Relaxed structures: Pmmn Cu3Al(100) on P3221 SiO2(01-11)

3 cells of Cu3Al(100) on 2 of SiO2(01-11), with [010] along [2-1-10]; the film is strained by +1.4% and −4.4% in the plane and +0.7% along its normal. The learned potential PET-MAD placed the film on the substrate, for up to three pairs of terminations. DFT then relaxed up to 6 Å on each side of the interface, with the rest of the substrate held and the rest of the film rigid, and the same atoms of each slab alone.

The strained slab of Pmmn Cu3Al(100) alone (18 Al and 54 Cu atoms), relaxed in r2SCAN+rVV10:
72
Lattice="4.874 0 0 0 13.6808 0 0 0 24" pbc="T T F"
Al 4.445 4.372 6.662
Al 4.445 8.933 6.662
Al 4.445 13.493 6.662
Cu 0.791 2.082 6.782
Cu 3.224 2.082 6.782
Cu 2.008 4.36 6.77
Cu 0.792 6.643 6.782
Cu 3.225 6.643 6.782
Cu 2.008 8.919 6.769
Cu 0.792 11.203 6.782
Cu 3.225 11.203 6.782
Cu 2.008 13.481 6.77
Al 2.007 1.201 8.858
Cu 4.444 1.187 8.88
Cu 0.781 3.475 8.86
Cu 3.235 3.475 8.86
Cu 4.445 5.747 8.88
Al 2.008 5.761 8.858
Cu 0.781 8.036 8.86
Cu 3.234 8.036 8.86
Al 2.008 10.321 8.857
Cu 4.445 10.307 8.881
Cu 0.781 12.596 8.86
Cu 3.234 12.596 8.859
Cu 2.007 4.348 10.948
Cu 2.007 8.909 10.948
Cu 2.007 13.469 10.948
Cu 0.794 2.079 10.953
Cu 3.219 2.078 10.953
Al 4.444 4.351 10.961
Cu 0.795 6.639 10.953
Cu 3.22 6.639 10.953
Al 4.444 8.912 10.961
Cu 0.795 11.199 10.953
Cu 3.219 11.199 10.953
Al 4.444 13.472 10.961
Al 2.007 1.221 13.044
Cu 4.444 1.219 13.044
Cu 0.788 3.492 13.044
Cu 3.228 3.49 13.045
Al 2.007 5.781 13.044
Cu 4.444 5.779 13.044
Cu 3.228 8.05 13.045
Cu 0.788 8.052 13.044
Al 2.007 10.342 13.044
Cu 4.444 10.34 13.044
Cu 0.788 12.612 13.044
Cu 3.228 12.61 13.045
Cu 0.791 2.065 15.128
Cu 3.215 2.068 15.129
Al 4.437 4.341 15.132
Cu 2.002 4.355 15.123
Cu 0.791 6.625 15.128
Cu 3.215 6.628 15.129
Cu 2.002 8.916 15.123
Al 4.437 8.901 15.132
Cu 0.791 11.185 15.128
Cu 3.215 11.188 15.129
Cu 2.002 13.476 15.123
Al 4.437 13.461 15.132
Cu 4.449 1.206 17.218
Cu 0.794 3.487 17.213
Cu 3.233 3.487 17.216
Cu 4.449 5.766 17.218
Cu 0.794 8.047 17.213
Cu 3.233 8.047 17.216
Cu 4.449 10.326 17.218
Cu 0.794 12.607 17.213
Cu 3.233 12.607 17.216
Al 2.012 1.202 17.328
Al 2.012 5.762 17.328
Al 2.012 10.322 17.328
